Relaxed structures: Pd(001) on ZrSiO4(100) (zircon structure)

The metal film is strained to fit the substrate, and the learned potential PET-MAD placed it. DFT then relaxed the substrate's upper half and the film's two nearest planes, with the rest of the film rigid.

The substrate's slab alone (72 O, 18 Si and 18 Zr atoms), relaxed in r2SCAN+rVV10:
108
Lattice="5.9825 6.6074 0 -11.9649 6.6074 0 0 0 27.8786" pbc="T T F"
O -8.482 4.954 5.5
O -2.5 4.954 5.5
O 3.483 4.954 5.5
O -9.466 8.258 5.501
O -3.484 8.258 5.501
O 2.499 8.258 5.501
O -1.14 2.841 6.546
O -4.843 3.763 6.546
O 1.14 3.763 6.546
O -10.824 6.144 6.547
O -4.842 6.144 6.547
O 1.141 6.144 6.547
O -7.122 7.068 6.547
O -1.139 7.068 6.547
O 4.843 7.068 6.547
O -7.123 9.449 6.546
O -1.14 9.449 6.546
O -4.843 10.371 6.546
Si -2.278 1.65 6.563
Si -3.704 4.953 6.563
Si 2.279 4.953 6.563
Si -8.261 8.258 6.563
Si -2.278 8.258 6.563
Si -3.704 11.56 6.563
Zr 0.819 1.65 6.723
Zr -6.802 4.954 6.722
Zr -0.82 4.954 6.722
Zr -5.164 8.258 6.723
Zr 0.819 8.258 6.723
Zr -6.802 11.561 6.722
O -8.704 4.954 7.909
O -2.721 4.954 7.909
O 3.261 4.954 7.909
O -9.242 8.258 7.91
O -3.259 8.258 7.91
O 2.723 8.258 7.91
O 0.336 1.653 8.768
O -6.319 4.955 8.768
O -0.337 4.955 8.768
O -5.646 8.26 8.768
O 0.336 8.26 8.768
O -6.319 11.562 8.768
Si -0.748 1.652 9.986
O -1.819 2.87 9.986
O -4.164 3.737 9.986
O 1.819 3.737 9.986
Zr -8.226 4.955 9.986
Si -5.235 4.956 9.986
Zr -2.244 4.955 9.986
Si 0.748 4.956 9.986
Zr 3.739 4.956 9.986
O -10.146 6.174 9.986
O -4.164 6.174 9.986
O 1.819 6.174 9.986
O -7.801 7.041 9.986
O -1.819 7.041 9.986
O 4.164 7.041 9.986
Zr -9.722 8.259 9.986
Si -6.73 8.259 9.986
Zr -3.739 8.259 9.986
Si -0.748 8.259 9.986
Zr 2.243 8.259 9.986
O -7.801 9.478 9.986
O -1.819 9.478 9.986
O -4.164 10.345 9.986
Si -5.235 11.563 9.986
O 0.337 1.652 11.204
O -6.32 4.956 11.204
O -0.338 4.956 11.204
O -5.645 8.259 11.204
O 0.337 8.259 11.204
O -6.32 11.563 11.204
O -8.706 4.956 12.06
O -2.724 4.956 12.06
O 3.259 4.956 12.06
O -9.241 8.259 12.06
O -3.259 8.259 12.06
O 2.724 8.259 12.06
Zr 0.819 1.65 13.249
Zr -6.801 4.953 13.25
Zr -0.818 4.953 13.25
Zr -5.164 8.257 13.249
Zr 0.819 8.257 13.249
Zr -6.801 11.56 13.25
Si -2.278 1.65 13.406
O -1.14 2.841 13.423
O -4.843 3.764 13.422
O 1.139 3.764 13.422
Si -3.704 4.953 13.407
Si 2.279 4.953 13.407
O -10.824 6.144 13.424
O -4.841 6.144 13.424
O 1.141 6.144 13.424
O -7.123 7.067 13.425
O -1.14 7.067 13.425
O 4.842 7.067 13.425
Si -8.261 8.258 13.406
Si -2.278 8.258 13.406
O -7.122 9.448 13.423
O -1.14 9.448 13.423
O -4.843 10.371 13.422
Si -3.704 11.56 13.407
O -8.48 4.95 14.47
O -2.498 4.95 14.47
O 3.484 4.95 14.47
O -9.466 8.257 14.469
O -3.484 8.257 14.469
O 2.499 8.257 14.469

The strained film alone (64 Pd atoms), relaxed in r2SCAN+rVV10:
64
Lattice="5.9825 6.6074 0 -11.9649 6.6074 0 0 0 27.8786" pbc="T T F"
Pd -0.704 2.029 16.681
Pd -3.322 2.855 16.681
Pd -5.939 3.681 16.681
Pd 3.035 3.681 16.681
Pd 0.417 4.507 16.681
Pd -2.2 5.333 16.681
Pd -4.817 6.159 16.681
Pd 4.156 6.159 16.681
Pd -7.435 6.984 16.681
Pd 1.539 6.984 16.681
Pd -10.052 7.81 16.681
Pd -1.078 7.81 16.681
Pd -3.695 8.636 16.681
Pd -6.313 9.462 16.681
Pd -2.574 11.114 16.681
Pd -5.191 11.94 16.681
Pd 0.045 0.378 18.653
Pd 1.166 2.856 18.653
Pd -1.451 3.682 18.653
Pd -4.068 4.508 18.653
Pd -6.686 5.333 18.653
Pd 2.288 5.333 18.653
Pd -9.303 6.159 18.653
Pd -0.329 6.159 18.653
Pd -2.946 6.985 18.653
Pd -5.564 7.811 18.653
Pd 3.41 7.811 18.653
Pd -8.181 8.637 18.653
Pd 0.792 8.637 18.653
Pd -1.825 9.463 18.653
Pd -4.442 10.289 18.653
Pd -7.059 11.115 18.653
Pd -0.7 2.032 20.619
Pd -3.318 2.858 20.619
Pd -5.935 3.684 20.619
Pd 3.039 3.684 20.619
Pd 0.421 4.51 20.619
Pd -2.196 5.335 20.619
Pd -4.813 6.161 20.619
Pd 4.16 6.161 20.619
Pd -7.431 6.987 20.619
Pd 1.543 6.987 20.619
Pd -10.048 7.813 20.619
Pd -1.074 7.813 20.619
Pd -3.692 8.639 20.619
Pd -6.309 9.465 20.619
Pd -2.57 11.117 20.619
Pd -5.187 11.943 20.619
Pd 0.047 0.38 22.565
Pd 1.169 2.858 22.565
Pd -1.448 3.684 22.565
Pd -4.066 4.51 22.565
Pd -6.683 5.335 22.565
Pd 2.291 5.335 22.565
Pd -9.3 6.161 22.565
Pd -0.327 6.161 22.565
Pd -2.944 6.987 22.565
Pd -5.561 7.813 22.565
Pd 3.412 7.813 22.565
Pd -8.178 8.639 22.565
Pd 0.795 8.639 22.565
Pd -1.822 9.465 22.565
Pd -4.439 10.291 22.565
Pd -7.057 11.117 22.565
